Trigonal Na2LiWO3Cl3 from first principles

This crystal was derived from Na3WO3F3 (R3; itself a constructed crystal) by replacing 33.3% of the Na by Li in an ordered pattern, then replacing F by Cl.

How was it computed?
r2SCAN: meta-GGA DFT (VASP), gave the structure
DSH: dielectric-dependent hybrid DFT (VASP), at the r2SCAN geometry
PBEsol: plane-wave DFT (VASP), relaxed for itself

Computing times, on virtual CPUs of a shared Intel Xeon server
Method | k-points | One run
r2SCAN (VASP) | 5×5×5 | 5.3 min on 2 CPUs
PBEsol (VASP) | 5×5×5 | 3.2 min on 1 CPU
revTPSS (VASP) | 5×5×5 | 9.6 min on 1 CPU
DSH (VASP) | 3×3×3 | 5.4 min on 8 CPUs
One run is the wall time to compute the 10-atom cell from scratch, at fixed geometry with those k-points, plus any analysis of its bands, orbitals and charges, which differs between methods. One run of DSH (VASP) leaves out the run for its permittivity.

A machine-learned potential finds that this structure, once disturbed, distorts and gains at least 6 meV per atom. Spin-orbit coupling is left out of the properties listed below, though the crystal holds W. DSH is the doubly screened hybrid on PBE, with full exact exchange at short range, a share 1/ε∞ at long range, and a range that follows from the valence electrons' density. By the cell's electronic permittivity in PBEsol, 1/ε∞ is 31.5%.

Where are the atoms?
{"space_group": "R3 (No. 146, hexagonal axes)", "abc_angstrom": [5.945, 5.945, 16.583], "angles": [90, 90, 120], "sites": [["O", "9b", 0.3738, 0.0834, 0.1081], ["Cl", "9b", 0.3299, 0.3545, 0.2895], ["Li", "3a", 0, 0, 0.0195], ["Na", "3a", 0, 0, 0.1875], ["Na", "3a", 0, 0, 0.4798], ["W", "3a", 0, 0, 0.7308]]}

W has 3 Cl at 2.57 and 3 O at 1.78 Å.

What does the calculation predict?
Property | r2SCAN | DSH | PBEsol
Band gap (eV) | 3.83 | 6.28 | 3.38
Formation energy (eV/atom) | −2.033 | n/a | −1.862
Volume per atom (Å³) | 16.92 | n/a | 16.87
Harmonic-mean electron mass (m_e) | 3.336 | n/a | 2.685

In r2SCAN the gap is nearly direct; the valence edge is mainly Cl p; the conduction edge is mainly W d. The hybrid HSE06 in the program VASP has no result, as it relaxes the crystal to another structure.

What is known of its stability?
At 0 K, the machine-learned potential PET-OMAD-S finds it unstable against strain.